Relaxed structures: Pnma YF3(010) on Fm-3m HfO2(110)

2 cells of YF3(010) on 3 of HfO2(110), with [100] along [1-1-2]; the film is strained by +0.5% and −3.1% in the plane and +1.3% along its normal. The learned potential PET-MAD placed the film on the substrate, for up to three pairs of terminations. DFT then relaxed up to 6 Å on each side of the interface, with the rest of the substrate held and the rest of the film rigid, and the same atoms of each slab alone.

The interface (72 F, 33 Hf, 66 O and 24 Y atoms), relaxed in r2SCAN+rVV10:
195
Lattice="3.5624 5.0379 0 -7.1247 5.0379 0 0 0 53.76" pbc="T T F"
O -5.343 3.824 6.997
O -1.781 3.824 6.997
O 1.782 3.824 6.997
O -5.343 6.25 7
O -1.781 6.25 7
O 1.782 6.25 7
Hf -3.561 5.034 7.255
Hf 0.001 5.034 7.255
Hf -3.561 10.072 7.255
Hf -1.779 2.517 8.652
Hf -5.342 7.554 8.652
Hf -1.779 7.554 8.652
O 0.001 1.262 8.824
O -3.56 3.763 8.823
O 0.002 3.763 8.823
O -3.561 6.3 8.824
O 0.001 6.3 8.824
O -3.56 8.801 8.823
O -1.78 1.262 10.604
O -5.343 3.783 10.604
O -1.781 3.783 10.604
O 1.782 3.783 10.604
O -5.343 6.3 10.604
O -1.78 6.3 10.604
Hf -0.001 0 10.676
Hf -3.563 5.038 10.676
Hf -0.001 5.038 10.676
O 0 1.26 12.39
Hf -1.781 2.519 12.39
Hf 1.781 2.519 12.39
O -3.562 3.778 12.39
O 0 3.779 12.39
O -3.562 6.297 12.39
O 0 6.297 12.39
Hf -1.781 7.557 12.39
O -3.562 8.816 12.39
Hf 0 0 14.171
O -1.781 1.259 14.171
O -5.344 3.778 14.171
O -1.781 3.778 14.171
O 1.781 3.779 14.171
Hf -3.562 5.038 14.171
Hf 0 5.038 14.171
O -5.343 6.297 14.171
O -1.781 6.297 14.171
O 0 1.26 15.952
Hf -1.781 2.519 15.952
Hf 1.781 2.519 15.952
O -3.562 3.778 15.952
O 0 3.779 15.952
O -3.562 6.297 15.952
O 0 6.297 15.952
Hf -1.781 7.557 15.952
O -3.562 8.816 15.952
Hf 0 0 17.733
O -1.781 1.259 17.733
O -5.344 3.778 17.733
O -1.781 3.778 17.733
O 1.781 3.779 17.733
Hf -3.562 5.038 17.733
Hf 0 5.038 17.733
O -5.343 6.297 17.733
O -1.781 6.297 17.733
O 0 1.26 19.514
Hf -1.781 2.519 19.514
Hf 1.781 2.519 19.514
O -3.562 3.778 19.514
O 0 3.779 19.514
O -3.562 6.297 19.514
O 0 6.297 19.514
Hf -1.781 7.557 19.514
O -3.562 8.816 19.514
O -1.743 6.027 21.079
O 1.872 3.625 21.232
Hf -3.464 5.044 21.253
Hf -0.014 4.998 21.307
O -5.328 6.125 21.337
Hf -3.573 10.024 21.282
O -1.727 3.582 21.415
O 1.732 6.125 21.357
O -2.027 8.564 21.419
O -3.724 3.926 23.021
O -3.405 6.433 22.956
Hf -5.316 7.544 22.983
O -0.01 1.471 23.059
O -0.227 6.495 23.136
Hf -1.945 2.416 23.181
O 0.39 4.033 23.171
O -3.759 8.994 23.405
Hf -1.883 7.78 23.461
O -1.834 3.875 24.598
Hf -3.548 5.144 24.651
Hf -0.162 5.115 24.85
O 1.77 6.111 24.814
O -5.204 6.516 24.757
Hf 0.155 0.385 24.855
O -5.306 4.055 25.031
O -2.005 6.397 25.165
O 0.718 3.856 25.969
F -3.811 9.068 26.641
F 0.327 1.44 26.762
F -3.182 4.455 26.776
F -0.212 6.244 26.86
Y 1.337 3.484 27.865
F -4.409 6.494 27.874
Y -2.187 6.03 28.041
F -1.501 8.139 28.037
Y -2.629 2.541 28.145
F -0.952 3.967 28.101
Y -6.179 5.021 28.242
F 1.997 5.633 28.224
F 0.538 1.86 29.349
F -3.123 4.386 29.353
F -0.4 6.282 29.416
F -3.918 8.696 29.358
F -2.761 6.647 30.231
F -1.866 2.313 30.271
F 0.809 4.148 30.258
F -5.426 4.791 30.319
Y 0.015 2.492 31.534
F 2.847 5.389 31.519
Y 0.432 5.947 31.548
F -1.353 4.577 31.564
Y -3.549 4.983 31.572
F -4.911 7.071 31.569
F -0.73 7.897 31.554
Y -3.161 8.461 31.563
F -1.853 2.261 32.848
F 0.85 4.13 32.85
F -5.416 4.78 32.848
F -2.712 6.649 32.85
F 0.508 1.825 33.723
F -3.054 4.344 33.723
F -0.346 6.212 33.723
F -3.908 8.731 33.723
Y -2.614 2.517 35.017
Y 1.35 3.489 35.016
F -0.864 3.925 35.017
Y -6.176 5.036 35.017
F 2.087 5.614 35.015
Y -2.213 6.008 35.016
F -4.426 6.444 35.017
F -1.475 8.133 35.015
F 0.508 1.826 36.309
F -3.054 4.345 36.309
F -0.347 6.211 36.31
F -3.91 8.73 36.31
F -1.856 2.265 37.185
F 0.851 4.13 37.184
F -5.418 4.784 37.185
F -2.711 6.649 37.184
Y 0.011 2.465 38.478
F -1.339 4.55 38.478
Y -3.551 4.984 38.478
F 2.835 5.378 38.478
Y 0.413 5.957 38.477
F -4.902 7.069 38.478
F -0.727 7.897 38.478
Y -3.15 8.476 38.477
F -1.853 2.261 39.771
F 0.85 4.13 39.772
F -5.416 4.78 39.771
F -2.712 6.649 39.772
F 0.508 1.825 40.646
F -3.054 4.344 40.646
F -0.346 6.212 40.646
F -3.908 8.731 40.646
Y -2.625 2.523 41.948
Y 1.353 3.488 41.947
F -0.86 3.92 41.936
Y -6.187 5.042 41.948
F 2.083 5.618 41.936
Y -2.209 6.007 41.947
F -4.423 6.439 41.936
F -1.479 8.137 41.936
F 0.538 1.826 43.255
F -3.025 4.345 43.255
F -0.358 6.236 43.256
F -3.92 8.755 43.256
F -1.82 2.229 44.096
F 0.808 4.148 44.095
F -5.383 4.748 44.096
F -2.754 6.667 44.095
Y -0.033 2.517 45.429
Y -3.595 5.036 45.429
Y 0.486 5.929 45.429
Y -3.076 8.448 45.429
F -1.395 4.602 45.484
F 2.908 5.341 45.48
F -4.957 7.121 45.484
F -0.655 7.86 45.48
F -1.824 2.172 46.714
F 0.758 4.125 46.714
F -5.387 4.691 46.714
F -2.804 6.644 46.714

The strained slab of Pnma YF3(010) alone (72 F and 24 Y atoms), relaxed in r2SCAN+rVV10:
96
Lattice="3.5624 5.0379 0 -7.1247 5.0379 0 0 0 33.6" pbc="T T F"
F 0.593 1.822 6.858
F -2.971 4.342 6.859
F -0.394 6.298 6.859
F -3.956 8.817 6.859
Y -2.706 2.544 8.134
Y 1.386 3.43 8.134
F -0.817 3.864 8.081
Y -6.268 5.064 8.134
F 2.002 5.651 8.08
Y -2.176 5.949 8.134
F -4.379 6.384 8.082
F -1.561 8.169 8.081
F 0.543 1.806 9.466
F -3.018 4.324 9.467
F -0.393 6.244 9.465
F -3.955 8.764 9.465
F -1.851 2.237 10.294
F 0.809 4.133 10.294
F -5.413 4.755 10.294
F -2.753 6.652 10.295
Y -0.007 2.474 11.61
F -1.354 4.561 11.616
Y -3.57 4.993 11.61
F 2.838 5.377 11.617
Y 0.419 5.951 11.61
F -4.917 7.081 11.617
F -0.725 7.896 11.616
Y -3.143 8.47 11.61
F -1.864 2.262 12.901
F 0.84 4.131 12.903
F -5.426 4.781 12.901
F -2.723 6.651 12.903
F 0.498 1.826 13.776
F -3.065 4.345 13.776
F -0.356 6.214 13.776
F -3.918 8.733 13.776
Y -2.624 2.519 15.07
Y 1.339 3.49 15.069
F -0.874 3.927 15.07
Y -6.186 5.038 15.07
F 2.077 5.616 15.068
Y -2.223 6.009 15.069
F -4.437 6.446 15.07
F -1.486 8.135 15.068
F 0.498 1.827 16.362
F -3.064 4.346 16.362
F -0.358 6.213 16.363
F -3.92 8.732 16.363
F -1.866 2.266 17.238
F 0.841 4.131 17.237
F -5.428 4.785 17.238
F -2.721 6.651 17.237
Y 0.001 2.466 18.531
F -1.349 4.551 18.531
Y -3.562 4.985 18.531
F 2.825 5.38 18.531
Y 0.402 5.959 18.53
F -4.912 7.07 18.531
F -0.737 7.899 18.531
Y -3.16 8.478 18.53
F -1.864 2.262 19.824
F 0.84 4.131 19.825
F -5.426 4.781 19.824
F -2.723 6.651 19.825
F 0.498 1.826 20.699
F -3.065 4.345 20.699
F -0.356 6.214 20.699
F -3.918 8.733 20.699
Y -2.635 2.524 22.001
Y 1.343 3.489 22
F -0.871 3.922 21.989
Y -6.198 5.043 22.001
F 2.073 5.619 21.989
Y -2.219 6.008 22
F -4.433 6.441 21.989
F -1.489 8.138 21.989
F 0.528 1.828 23.308
F -3.035 4.347 23.308
F -0.368 6.238 23.309
F -3.93 8.757 23.309
F -1.831 2.231 24.149
F 0.798 4.149 24.148
F -5.393 4.75 24.149
F -2.764 6.668 24.148
Y -0.043 2.518 25.482
F -1.405 4.604 25.538
Y -3.606 5.037 25.482
F 2.897 5.343 25.534
Y 0.476 5.931 25.482
F -4.967 7.123 25.538
F -0.665 7.862 25.534
Y -3.086 8.45 25.482
F -1.835 2.174 26.767
F 0.748 4.127 26.767
F -5.397 4.692 26.767
F -2.815 6.646 26.767
